Relaxed point defects in K2ZnGeO4 (Pca21)

Each is one defect in a periodic cell, named by the atoms that it adds and removes. Nearby atoms may have rearranged, and its site needn't be the most stable one. Unless it was free, the lattice is the bulk crystal's, which may come from another functional.

O in place of one Ge atom (Ge15K32O65Zn16, charge -4), loosely relaxed in r2SCAN:
128
Lattice="0 -11.0268 0 -11.0653 0 0 0 0 -15.8956" pbc="T T T"
K -10.887 -5.365 -15.87
K -5.402 -10.933 -15.838
Zn -2.529 -3.036 -15.787
Zn -8.105 -2.596 -15.76
K -10.858 -10.63 -15.715
O -10.04 -7.863 -15.293
O -6.382 -3.336 -15.173
O -0.832 -2.171 -15.095
O -6.697 -8.805 -15.044
O -9.178 -6.808 -14.619
O -3.895 -8.829 -14.484
O -3.657 -3.345 -14.216
O -9.167 -2.458 -14.155
K -2.681 -0.327 -14.128
K -8.063 -10.794 -13.792
Ge -5.488 -8.344 -13.829
Ge -5.328 -2.888 -13.821
K -2.472 -6.038 -13.677
Ge -10.889 -2.727 -13.74
O -5.551 -6.609 -13.502
K -7.958 -5.07 -13.508
O -5.595 -1.156 -13.517
O -0.538 -10.134 -13.394
O -0.257 -4.41 -13.42
K -9.986 -8.251 -12.749
O -5.734 -9.304 -12.36
O -5.751 -3.744 -12.311
O -0.035 -1.958 -12.153
K -2.501 -8.839 -12.054
Zn -5.349 -0.104 -11.884
Zn -0.001 -0.025 -11.896
Zn -5.368 -5.617 -11.831
K -2.495 -3.055 -11.821
Zn -0.015 -5.335 -11.682
K -8.16 -2.397 -11.666
O -0.881 -6.972 -11.649
O -9.182 -10.541 -11.265
O -3.566 -0.632 -11.287
O -3.691 -6.262 -11.135
O -9.29 -4.759 -11.104
O -6.739 -6.091 -10.528
O -6.598 -0.558 -10.443
O -1.051 -10.521 -10.282
O -1.207 -4.64 -10.201
K -5.379 -8.29 -9.982
Ge -8.105 -10.793 -9.899
Ge -2.516 -5.802 -9.885
Ge -8.161 -5.293 -9.865
K -5.221 -2.793 -9.87
Ge -2.597 -0.228 -9.852
K -10.839 -8.274 -9.755
K -10.786 -2.644 -9.704
O -7.564 -3.811 -9.054
O -7.63 -9.343 -9.011
O -2.142 -1.695 -8.97
O -3.479 -10.125 -8.81
O -2.01 -7.126 -8.796
O -3.493 -4.726 -8.773
O -8.822 -0.885 -8.697
O -8.864 -6.341 -8.61
K -5.747 -5.588 -7.96
Zn -2.909 -8.536 -7.854
K -0.159 -5.462 -7.864
Zn -2.865 -3.139 -7.897
K -0.148 -0.067 -7.868
K -5.729 -0.018 -7.898
Zn -8.435 -8.066 -7.826
Zn -8.298 -2.542 -7.802
O -4.661 -7.845 -7.293
O -4.531 -2.271 -7.253
O -10.116 -8.849 -7.153
O -10.012 -3.247 -7.13
O -1.802 -8.884 -6.269
O -1.72 -3.351 -6.316
O -7.351 -7.9 -6.228
O -7.196 -2.255 -6.235
K -8.453 -10.737 -5.965
K -2.948 -5.944 -5.96
K -8.435 -5.243 -5.977
Ge -5.642 -8.257 -5.88
Ge -5.522 -2.779 -5.873
K -2.899 -0.459 -5.908
Ge -0.15 -8.38 -5.836
Ge -0.086 -2.846 -5.828
O -5.312 -4.511 -5.606
O -5.363 -9.983 -5.536
O -10.933 -6.653 -5.539
O -10.964 -1.11 -5.496
O -5.198 -7.309 -4.467
O -5.02 -1.906 -4.409
O -10.831 -9.247 -4.33
O -10.775 -3.738 -4.346
Zn -5.575 -0.102 -3.974
K -8.565 -7.916 -3.865
Zn -0.172 -5.587 -3.88
K -8.445 -2.46 -3.866
K -2.942 -8.627 -3.76
Zn -5.496 -5.467 -3.829
Zn -0.153 -0.058 -3.848
K -2.729 -3.258 -3.719
O -7.389 -4.931 -3.584
O -7.445 -10.962 -3.463
O -1.909 -6.175 -3.343
O -1.918 -0.67 -3.277
O -4.46 -10.584 -2.488
O -9.889 -5.993 -2.542
O -4.332 -4.867 -2.445
O -10.012 -0.542 -2.408
K -6.019 -8.503 -2.189
Ge -8.328 -5.267 -2.114
Ge -8.435 -10.891 -1.981
K -5.619 -2.69 -1.86
Ge -2.907 -0.187 -1.882
K -0.165 -8.134 -1.765
Ge -2.841 -5.846 -1.81
K -0.058 -2.743 -1.811
O -3.945 -7.34 -1.693
O -8.612 -9.21 -1.538
O -2.065 -4.245 -1.272
O -8.677 -3.714 -1.33
O -7.419 -6.463 -1.209
O -2.114 -9.918 -0.969
O -3.384 -1.499 -0.8
O -7.762 -0.818 -0.64
Zn -3.034 -8.286 -0.259
O -1.982 -6.655 -0.316
Zn -8.146 -7.889 -0.078
K -5.297 -5.639 -0.019

O in place of one Ge atom (Ge15K32O65Zn16, charge -1, atomic moments summing to 0.9 μB), loosely relaxed in r2SCAN:
128
Lattice="0 -11.0268 0 -11.0653 0 0 0 0 -15.8956" pbc="T T T"
Zn -8.088 -7.936 -15.864
K -10.866 -10.919 -15.813
Zn -2.735 -8.696 -15.775
Zn -2.62 -3.079 -15.843
Zn -8.182 -2.581 -15.755
K -10.709 -5.784 -15.599
O -6.31 -8.724 -15.354
O -0.931 -2.249 -15.28
O -0.901 -8.167 -15.134
O -6.474 -3.358 -15.143
O -8.922 -7.286 -14.368
O -3.76 -8.927 -14.185
O -3.721 -3.227 -14.244
O -9.313 -2.237 -14.218
K -8.076 -10.562 -14.028
K -2.719 -0.478 -13.956
O -0.229 -8.564 -13.921
Ge -5.422 -8.348 -13.868
Ge -11.014 -2.646 -13.856
K -2.525 -5.909 -13.836
Ge -5.407 -2.851 -13.822
O -0.621 -9.937 -13.555
K -8.066 -5.049 -13.595
O -5.414 -6.61 -13.531
O -5.722 -1.126 -13.529
O -0.238 -4.337 -13.429
O -6.046 -9.241 -12.467
O -0.444 -1.653 -12.463
O -5.756 -3.711 -12.303
Zn -5.446 -11.018 -11.951
Zn -11.017 -10.885 -11.917
K -2.395 -8.55 -11.903
K -8.583 -7.924 -11.93
O -0.202 -7.19 -11.881
Zn -5.4 -5.585 -11.874
Zn -11.002 -5.362 -11.769
K -2.651 -3.038 -11.773
K -8.074 -2.303 -11.822
O -9.154 -10.628 -11.461
O -3.632 -0.452 -11.39
O -3.655 -6.137 -11.194
O -9.283 -4.637 -11.122
O -6.798 -6.087 -10.611
O -1.083 -10.441 -10.401
O -1.219 -4.758 -10.36
O -6.607 -0.46 -10.444
Ge -8.164 -10.758 -9.987
K -5.389 -8.281 -10.027
Ge -2.637 -0.158 -9.955
Ge -8.157 -5.205 -9.885
K -5.254 -2.674 -9.857
K -10.853 -2.587 -9.947
Ge -2.641 -5.668 -9.82
K -10.868 -8.264 -9.64
O -7.827 -9.182 -9.263
O -2.225 -1.698 -9.178
O -7.521 -3.756 -9.072
O -2.086 -7.092 -8.916
O -3.45 -10.081 -8.838
O -8.907 -0.814 -8.791
O -8.868 -6.287 -8.659
O -3.509 -4.585 -8.705
K -5.767 -10.908 -7.937
Zn -2.91 -8.488 -7.862
K -5.801 -5.549 -7.941
K -0.165 -5.424 -7.947
Zn -8.376 -2.48 -7.897
K -0.226 -0.068 -7.89
Zn -8.425 -8.009 -7.836
Zn -2.907 -2.946 -7.849
O -4.653 -7.798 -7.288
O -10.115 -3.178 -7.299
O -4.59 -2.136 -7.216
O -10.065 -8.861 -7.141
O -1.767 -8.884 -6.328
O -1.755 -3.157 -6.298
O -7.304 -2.245 -6.291
O -7.331 -7.799 -6.244
K -2.936 -5.842 -6.051
K -8.45 -10.709 -5.959
K -8.511 -5.162 -5.988
Ge -0.122 -8.375 -5.859
Ge -5.637 -8.208 -5.873
Ge -0.062 -2.777 -5.895
Ge -5.627 -2.687 -5.886
K -2.969 -0.336 -5.924
O -11.005 -6.628 -5.625
O -5.314 -4.413 -5.598
O -5.395 -9.933 -5.531
O -10.813 -1.071 -5.52
O -10.707 -3.737 -4.462
O -5.16 -7.279 -4.438
O -5.243 -1.846 -4.368
O -10.842 -9.201 -4.316
Zn -0.109 -5.577 -3.991
Zn -5.633 -5.448 -3.948
K -2.935 -3.18 -3.854
K -8.451 -2.367 -3.86
Zn -0.087 -0.064 -3.881
Zn -5.662 -0.004 -3.935
K -2.863 -8.637 -3.838
K -8.439 -8.015 -3.744
O -7.449 -4.841 -3.509
O -7.483 -10.593 -3.382
O -1.942 -5.935 -3.438
O -1.905 -0.601 -3.427
O -4.418 -10.553 -2.522
O -9.979 -6.059 -2.545
O -4.441 -5.064 -2.42
O -9.99 -0.609 -2.416
Ge -8.421 -5.321 -2.092
K -5.636 -8.312 -2.011
Ge -2.93 -0.351 -2.009
Ge -8.462 -10.864 -1.924
Ge -2.89 -5.803 -1.947
K -0.158 -2.952 -1.889
K -5.814 -2.833 -1.915
K -0.211 -8.281 -1.846
O -3.161 -7.437 -1.295
O -7.487 -6.585 -1.302
O -3.386 -1.917 -1.31
O -8.874 -9.333 -1.147
O -8.841 -3.9 -1.121
O -2.197 -10.336 -0.784
O -7.651 -0.942 -0.794
O -2.121 -4.825 -0.683
K -5.421 -5.652 -0.008
K -5.304 -0.072 -0.007

O in place of one Ge atom (Ge15K32O65Zn16, charge -3, atomic moments summing to 0.9 μB), loosely relaxed in r2SCAN:
128
Lattice="0 -11.0268 0 -11.0653 0 0 0 0 -15.8956" pbc="T T T"
K -5.241 -5.59 -15.884
K -5.408 -10.905 -15.84
Zn -2.549 -3.024 -15.79
Zn -8.13 -2.576 -15.778
K -10.854 -10.653 -15.749
O -10.045 -8.069 -15.195
O -6.41 -3.306 -15.171
O -0.852 -2.143 -15.113
O -6.765 -8.83 -14.965
O -9.341 -6.906 -14.665
O -3.916 -8.799 -14.477
O -3.674 -3.376 -14.229
O -9.19 -2.444 -14.159
K -2.659 -0.292 -14.114
K -8.035 -10.922 -13.83
Ge -5.508 -8.343 -13.803
Ge -5.333 -2.885 -13.826
Ge -10.915 -2.702 -13.757
K -2.419 -6.053 -13.712
K -8.007 -5.076 -13.639
O -5.62 -6.607 -13.501
O -5.559 -1.148 -13.519
O -0.414 -10.08 -13.388
O -0.263 -4.387 -13.434
K -9.469 -8.365 -12.62
O -5.73 -9.295 -12.331
O -5.77 -3.745 -12.322
O -0.126 -1.9 -12.196
K -2.443 -8.792 -12.061
O -0.55 -7.157 -11.958
Zn -11.037 -11.025 -11.854
Zn -5.334 -0.101 -11.877
Zn -5.391 -5.618 -11.843
Zn -11.041 -5.416 -11.766
K -2.522 -3.086 -11.819
K -8.136 -2.426 -11.665
O -9.137 -10.668 -11.297
O -3.53 -0.599 -11.32
O -3.657 -6.209 -11.181
O -9.261 -4.811 -11.171
O -6.709 -6.104 -10.494
O -6.563 -0.566 -10.422
O -1.047 -10.489 -10.291
O -1.198 -4.792 -10.286
K -5.368 -8.304 -9.957
Ge -8.09 -10.831 -9.893
Ge -8.163 -5.314 -9.885
K -5.24 -2.796 -9.851
Ge -2.579 -0.236 -9.866
Ge -2.619 -5.744 -9.824
K -10.778 -2.729 -9.761
K -10.874 -8.233 -9.747
O -7.602 -3.819 -9.072
O -7.666 -9.341 -9.048
O -2.117 -1.741 -9.048
O -2.074 -7.143 -8.875
O -3.437 -10.171 -8.768
O -8.908 -6.357 -8.653
O -3.516 -4.653 -8.73
O -8.824 -0.903 -8.693
K -5.73 -11.014 -7.885
K -5.789 -5.577 -7.915
K -0.19 -5.485 -7.855
K -0.144 -0.091 -7.877
Zn -2.912 -8.542 -7.849
Zn -8.446 -8.064 -7.838
Zn -2.868 -3.055 -7.837
Zn -8.31 -2.555 -7.793
O -4.661 -7.842 -7.303
O -10.132 -8.846 -7.162
O -4.535 -2.221 -7.22
O -10.038 -3.256 -7.15
O -1.818 -8.827 -6.256
O -7.348 -7.857 -6.254
O -1.721 -3.363 -6.295
O -7.213 -2.268 -6.223
K -8.468 -10.745 -5.97
Ge -5.647 -8.24 -5.887
K -2.959 -5.938 -5.914
K -8.453 -5.23 -5.946
K -2.917 -0.396 -5.866
Ge -0.151 -8.368 -5.835
Ge -0.082 -2.853 -5.823
Ge -5.532 -2.754 -5.85
O -5.308 -4.483 -5.582
O -5.384 -9.963 -5.522
O -10.908 -6.647 -5.527
O -10.971 -1.116 -5.493
O -5.193 -7.288 -4.48
O -5.051 -1.883 -4.379
O -10.842 -9.247 -4.335
O -10.749 -3.742 -4.344
Zn -5.588 -0.075 -3.951
K -8.583 -7.915 -3.902
Zn -0.157 -5.584 -3.867
Zn -0.159 -0.055 -3.854
Zn -5.49 -5.456 -3.82
K -8.429 -2.456 -3.832
K -2.953 -8.609 -3.748
K -2.742 -3.236 -3.716
O -7.459 -10.902 -3.46
O -7.388 -4.968 -3.525
O -1.898 -6.168 -3.334
O -1.923 -0.654 -3.259
O -4.465 -10.547 -2.473
O -9.888 -6.026 -2.509
O -4.32 -4.856 -2.446
O -10.019 -0.511 -2.402
K -6.036 -8.443 -2.214
Ge -8.345 -5.274 -2.064
Ge -8.445 -10.859 -1.983
Ge -2.919 -0.172 -1.869
K -0.192 -8.154 -1.787
Ge -2.838 -5.842 -1.809
K -5.616 -2.69 -1.847
K -0.095 -2.705 -1.84
O -3.961 -7.32 -1.672
O -8.629 -9.171 -1.533
O -2.067 -4.245 -1.258
O -8.735 -3.715 -1.31
O -7.45 -6.403 -1.054
O -2.123 -9.919 -0.936
O -3.403 -1.486 -0.791
O -7.774 -0.795 -0.647
Zn -3.038 -8.279 -0.259
O -1.952 -6.673 -0.336
Zn -8.143 -7.93 -0.076
K -10.929 -5.31 -0.008

O in place of one Ge atom (Ge15K32O65Zn16, charge +1, atomic moments summing to 0.8 μB), loosely relaxed in r2SCAN:
128
Lattice="0 -11.0268 0 -11.0653 0 0 0 0 -15.8956" pbc="T T T"
K -10.828 -5.502 -15.889
Zn -8.268 -2.616 -15.857
K -5.273 -5.437 -15.825
Zn -2.669 -2.949 -15.794
Zn -2.629 -8.497 -15.737
Zn -8.14 -7.975 -15.721
O -6.47 -3.088 -15.339
O -6.487 -8.845 -15.178
O -0.924 -7.721 -15.154
O -0.96 -2.167 -15.205
O -3.806 -3.243 -14.251
O -9.297 -2.123 -14.332
O -3.768 -8.781 -14.207
O -9.256 -7.711 -14.161
K -2.546 -5.801 -13.905
K -8.1 -5.184 -13.872
Ge -5.479 -2.765 -13.878
Ge -10.955 -2.631 -13.867
K -2.571 -0.269 -13.934
K -8.149 -10.615 -13.759
Ge -5.449 -8.356 -13.814
Ge -10.939 -8.174 -13.796
O -0.083 -4.367 -13.554
O -0.082 -9.916 -13.531
O -5.698 -6.623 -13.547
O -5.724 -1.048 -13.534
O -5.97 -3.731 -12.471
O -0.248 -1.785 -12.351
O -5.88 -9.219 -12.322
O -0.304 -7.286 -12.318
Zn -10.97 -10.953 -11.885
Zn -5.45 -5.552 -11.934
Zn -10.955 -5.426 -11.902
Zn -5.445 -0.044 -11.879
K -2.622 -8.57 -11.768
K -2.577 -3.061 -11.812
K -8.196 -2.392 -11.788
K -8.174 -7.926 -11.682
O -3.62 -5.93 -11.379
O -9.141 -4.955 -11.356
O -3.621 -0.492 -11.374
O -9.17 -10.485 -11.266
O -6.609 -6.057 -10.452
O -1.11 -10.452 -10.448
O -1.099 -4.954 -10.441
O -6.638 -0.578 -10.429
Ge -8.13 -10.81 -9.872
K -5.285 -8.284 -9.857
K -10.86 -8.249 -9.854
Ge -2.618 -5.726 -9.933
Ge -8.128 -5.285 -9.942
K -5.291 -2.818 -9.924
K -10.797 -2.747 -9.873
Ge -2.609 -0.236 -9.945
O -2.153 -1.807 -9.259
O -2.246 -7.311 -9.214
O -7.668 -3.762 -9.168
O -7.654 -9.29 -9.089
O -8.941 -6.395 -8.823
O -3.363 -10.239 -8.711
O -3.361 -4.704 -8.69
O -8.906 -0.865 -8.7
K -0.202 -5.537 -7.968
K -5.718 -10.992 -7.915
Zn -2.893 -8.546 -7.854
K -5.754 -5.537 -7.899
Zn -2.863 -2.989 -7.898
K -0.239 -0.053 -7.936
Zn -8.433 -8.013 -7.846
Zn -8.388 -2.552 -7.849
O -4.576 -2.238 -7.288
O -10.123 -8.816 -7.227
O -4.624 -7.881 -7.17
O -10.113 -3.291 -7.237
O -1.777 -8.856 -6.298
O -7.354 -7.601 -6.288
O -1.779 -3.145 -6.287
O -7.276 -2.347 -6.272
K -8.482 -10.777 -6.097
K -2.91 -5.833 -6.005
Ge -0.118 -8.347 -5.889
K -8.525 -5.2 -5.908
Ge -0.08 -2.824 -5.875
Ge -5.578 -2.725 -5.91
K -2.923 -0.399 -5.938
Ge -5.746 -8.202 -5.838
O -11.021 -6.608 -5.609
O -5.266 -4.434 -5.553
O -5.829 -9.949 -5.484
O -10.831 -1.103 -5.545
O -10.786 -9.189 -4.365
O -10.771 -3.729 -4.391
O -5.135 -1.801 -4.446
O -5.262 -7.372 -4.346
Zn -5.606 -5.497 -3.951
Zn -0.071 -0.002 -4.001
K -2.906 -8.531 -3.851
Zn -0.077 -5.589 -3.946
K -8.416 -2.508 -3.855
Zn -5.591 -0.011 -3.93
K -2.877 -3.137 -3.821
K -8.421 -8.152 -3.737
O -7.643 -10.879 -3.399
O -1.892 -6.011 -3.372
O -7.392 -4.976 -3.371
O -1.762 -0.587 -3.27
O -4.372 -10.44 -2.564
O -9.899 -6.16 -2.551
O -4.423 -4.996 -2.48
O -9.756 -0.627 -2.532
O -8.437 -0.066 -2.167
Ge -8.431 -5.332 -1.988
K -5.743 -2.83 -2.035
K -0.385 -8.205 -1.939
Ge -2.899 -5.722 -1.945
K -0.268 -2.781 -1.924
Ge -2.891 -0.213 -1.941
K -5.686 -8.185 -1.829
O -8.989 -3.81 -1.253
O -7.734 -1.026 -1.307
O -3.308 -7.268 -1.183
O -3.435 -1.728 -1.209
O -9.08 -8.965 -1.148
O -2.129 -10.153 -0.774
O -7.628 -6.318 -0.75
O -2.133 -4.616 -0.788
K -10.72 -10.936 -0.055
K -5.47 -0.108 -0.078

K in place of one O atom (Ge16K33O63Zn16, charge +1), loosely relaxed in r2SCAN:
128
Lattice="0 -11.0268 0 -11.0653 0 0 0 0 -15.8956" pbc="T T T"
Zn -2.702 -8.549 -15.799
Zn -8.079 -8.051 -15.815
Zn -2.656 -2.974 -15.768
Zn -8.206 -2.61 -15.82
K -5.326 -0.118 -15.774
K -10.904 -0.004 -15.836
K -10.931 -4.964 -15.512
O -6.414 -3.247 -15.253
O -6.48 -8.849 -15.165
O -1.039 -7.707 -15.163
O -0.902 -2.274 -15.172
O -9.359 -7.521 -14.43
O -3.774 -8.851 -14.231
O -3.742 -2.887 -14.188
O -9.306 -2.497 -14.17
K -8.199 -10.771 -13.942
Ge -10.956 -8.107 -13.861
K -2.709 -5.808 -13.909
K -7.995 -5.138 -13.855
Ge -5.42 -8.33 -13.827
Ge -5.474 -2.759 -13.82
K -2.53 -0.3 -13.788
O -5.588 -6.571 -13.655
Ge -11.021 -2.614 -13.698
O -11.027 -9.844 -13.542
O -5.922 -1.088 -13.415
O -0.494 -4.236 -13.218
O -0.275 -7.255 -12.362
O -5.849 -3.75 -12.4
O -5.843 -9.142 -12.309
O -0.332 -1.601 -12.31
Zn -5.473 -11.015 -11.868
Zn -5.404 -5.588 -11.945
Zn -10.93 -10.817 -11.835
K -2.64 -8.52 -11.796
K -8.207 -7.96 -11.812
Zn -10.983 -5.422 -11.808
K -2.582 -3.077 -11.725
K -8.094 -2.375 -11.75
O -3.572 -5.928 -11.381
O -9.144 -4.94 -11.391
O -9.085 -10.509 -11.341
O -3.653 -0.402 -11.281
O -6.642 -6.118 -10.539
O -1.128 -10.333 -10.45
O -6.586 -0.542 -10.368
O -1.036 -5.016 -10.271
Ge -8.113 -5.274 -9.989
Ge -8.113 -10.805 -9.893
K -10.907 -8.108 -9.889
Ge -2.619 -5.724 -9.9
K -10.779 -2.767 -9.865
K -5.234 -2.75 -9.915
Ge -2.585 -0.163 -9.892
K -5.267 -8.298 -9.824
O -2.306 -7.327 -9.217
O -7.612 -3.751 -9.229
O -2.095 -1.735 -9.225
O -7.665 -9.272 -9.131
O -8.907 -6.327 -8.81
O -3.427 -4.638 -8.765
O -8.927 -0.867 -8.749
O -3.265 -10.209 -8.568
K -0.194 -10.987 -7.993
K -5.734 -5.506 -8.013
K -5.707 -10.991 -7.888
Zn -8.459 -7.996 -7.928
Zn -2.819 -2.986 -7.921
Zn -8.341 -2.537 -7.899
Zn -2.856 -8.471 -7.768
K -0.19 -5.662 -7.798
O -10.224 -8.659 -7.366
O -4.492 -2.207 -7.26
O -4.582 -7.718 -7.154
O -9.965 -3.417 -7.21
O -1.675 -3.467 -6.432
O -7.228 -2.177 -6.352
O -7.382 -7.854 -6.331
K -8.49 -10.668 -6.09
O -1.756 -8.418 -6.142
K -8.271 -5.203 -5.975
Ge -0.048 -2.943 -5.954
K -2.941 -0.286 -6.017
Ge 0 -8.274 -5.855
Ge -5.709 -8.195 -5.875
K -2.97 -5.795 -5.891
Ge -5.572 -2.685 -5.936
O -5.392 -4.428 -5.658
O -11.009 -1.186 -5.722
O -5.36 -9.899 -5.496
O -10.56 -6.642 -5.361
O -10.565 -9.406 -4.581
O -10.803 -3.671 -4.36
O -5.137 -1.812 -4.448
O -5.483 -7.302 -4.35
Zn -0.053 -0.208 -4.102
Zn -5.553 -5.402 -3.958
K -2.769 -2.991 -3.997
Zn -5.688 -0.022 -3.951
K -3.265 -8.623 -3.95
K -8.425 -2.355 -3.919
K -8.349 -8.055 -3.843
Zn -10.702 -5.534 -3.765
O -7.521 -10.653 -3.399
O -1.945 -0.17 -3.448
O -7.135 -4.61 -3.2
O -3.963 -5.043 -2.856
O -1.246 -6.259 -2.85
O -10.083 -0.562 -2.493
O -4.547 -10.642 -2.408
K -0.792 -9.058 -2.377
Ge -8.537 -5.221 -2.259
Ge -8.54 -10.862 -1.962
K -5.625 -2.727 -1.972
Ge -2.965 -0.295 -1.987
K -5.798 -8.385 -1.911
Ge -2.704 -5.851 -1.904
K -0.289 -2.772 -1.908
O -3.098 -1.982 -1.49
O -3.371 -7.41 -1.34
O -8.975 -9.304 -1.218
O -7.818 -6.519 -1.159
K -10.445 -7.217 -1.12
O -9.012 -3.87 -1.148
O -7.8 -0.87 -0.731
O -2.326 -10.359 -0.633
O -2.312 -4.8 -0.531
K -5.445 -5.551 -0.274

K in place of one O atom (Ge16K33O63Zn16, charge +3), loosely relaxed in r2SCAN:
128
Lattice="0 -11.0268 0 -11.0653 0 0 0 0 -15.8956" pbc="T T T"
K -10.782 -5.447 -15.864
Zn -8.354 -2.244 -15.855
K -5.27 -10.957 -15.775
Zn -2.606 -8.497 -15.753
Zn -8.14 -8.031 -15.76
Zn -2.723 -2.983 -15.842
K -10.894 -0.007 -15.658
K -4.677 -5.825 -15.612
O -6.646 -3.506 -15.4
O -6.409 -8.734 -15.276
O -0.882 -7.732 -15.203
O -0.997 -2.32 -15.214
O -3.908 -3.387 -14.343
O -9.37 -2.201 -14.277
O -3.767 -8.419 -14.215
O -9.269 -8.146 -14.211
Ge -5.566 -2.99 -13.91
K -2.627 -0.355 -13.873
K -8.111 -10.65 -13.796
Ge -10.992 -8.259 -13.796
Ge -5.499 -8.306 -13.812
Ge -11.024 -2.715 -13.825
K -2.356 -5.847 -13.695
K -8.274 -5.289 -13.628
O -5.876 -1.28 -13.637
O -0.047 -4.445 -13.508
O -0.434 -9.909 -13.413
O -5.979 -6.653 -13.439
O -6.066 -3.845 -12.465
O -5.877 -9.367 -12.443
O -0.409 -1.807 -12.376
O -0.231 -7.29 -12.341
Zn -5.514 -0.189 -11.957
Zn -11.06 -10.992 -11.855
Zn -5.539 -5.639 -11.857
K -2.608 -8.626 -11.781
Zn -10.969 -5.453 -11.823
K -2.719 -3.075 -11.794
K -8.267 -2.412 -11.813
K -8.174 -8.016 -11.71
O -3.728 -6.075 -11.354
O -3.693 -0.549 -11.4
O -9.241 -10.547 -11.327
O -9.247 -4.838 -11.203
O -1.23 -4.927 -10.53
O -6.715 -0.649 -10.498
O -1.182 -10.498 -10.398
O -6.72 -6.115 -10.393
Ge -2.687 -5.766 -9.958
Ge -8.194 -10.857 -9.937
K -10.87 -8.326 -9.854
K -5.323 -8.329 -9.889
Ge -8.208 -5.31 -9.86
K -5.386 -2.88 -9.929
K -10.92 -2.716 -9.89
Ge -2.713 -0.241 -9.949
O -7.697 -9.34 -9.166
O -2.188 -7.293 -9.204
O -2.269 -1.789 -9.217
O -7.673 -3.865 -8.988
O -3.514 -10.202 -8.78
O -9.068 -6.431 -8.793
O -3.419 -4.692 -8.757
O -8.975 -0.884 -8.741
K -0.294 -5.493 -8.06
K -5.8 -0.082 -7.959
Zn -2.891 -8.561 -7.914
Zn -8.428 -8.051 -7.926
K -5.765 -5.444 -7.884
Zn -2.957 -2.992 -7.904
Zn -8.462 -2.534 -7.868
K -0.308 -0.073 -7.887
O -4.73 -2.437 -7.293
O -10.073 -8.817 -7.166
O -4.5 -7.694 -7.183
O -10.196 -3.263 -7.249
O -7.264 -7.498 -6.483
O -1.774 -9.025 -6.393
K -3.048 -5.705 -6.261
K -8.542 -5.163 -6.255
O -1.848 -3.127 -6.293
K -8.514 -10.879 -6.2
O -7.405 -2.33 -6.24
K -3.087 -0.358 -6.035
Ge -0.189 -8.388 -5.926
Ge -5.678 -8.084 -5.937
Ge -0.15 -2.815 -5.883
Ge -5.717 -2.724 -5.852
O -0.247 -6.613 -5.696
O -5.693 -9.834 -5.628
O -10.827 -1.142 -5.434
O -5.604 -4.422 -5.32
O -5.151 -1.681 -4.535
O -10.788 -9.116 -4.375
O -10.889 -3.816 -4.414
K -8.209 -8.544 -4.283
O -5.429 -7.322 -4.338
Zn -0.72 -5.505 -4.253
Zn -5.649 -10.89 -4.014
K -3 -8.583 -3.984
Zn -0.107 -10.986 -3.933
K -2.897 -2.843 -3.861
K -8.639 -2.295 -3.911
Zn -5.096 -5.482 -3.795
O -3.038 -5.459 -3.546
O -7.513 -10.938 -3.397
O -1.959 -0.212 -3.401
K -9.13 -6.055 -2.835
O -4.536 -10.501 -2.454
O -0.617 -6.093 -2.422
O -10.091 -0.289 -2.296
K -5.8 -2.184 -2.055
Ge -2.346 -5.925 -1.954
O -5.959 -5.042 -2.01
Ge -2.969 -0.168 -1.951
Ge -8.475 -10.648 -1.943
K -5.685 -8.172 -1.871
K -0.238 -2.699 -1.914
K -0.267 -8.686 -1.822
O -8.566 -8.884 -1.609
O -3.099 -7.439 -1.455
O -8.472 -3.53 -1.493
O -3.285 -1.83 -1.388
Ge -7.242 -4.655 -0.872
O -2.318 -10.296 -0.571
O -2.373 -4.774 -0.636
O -7.834 -0.493 -0.534
O -8.096 -6.079 -0.336
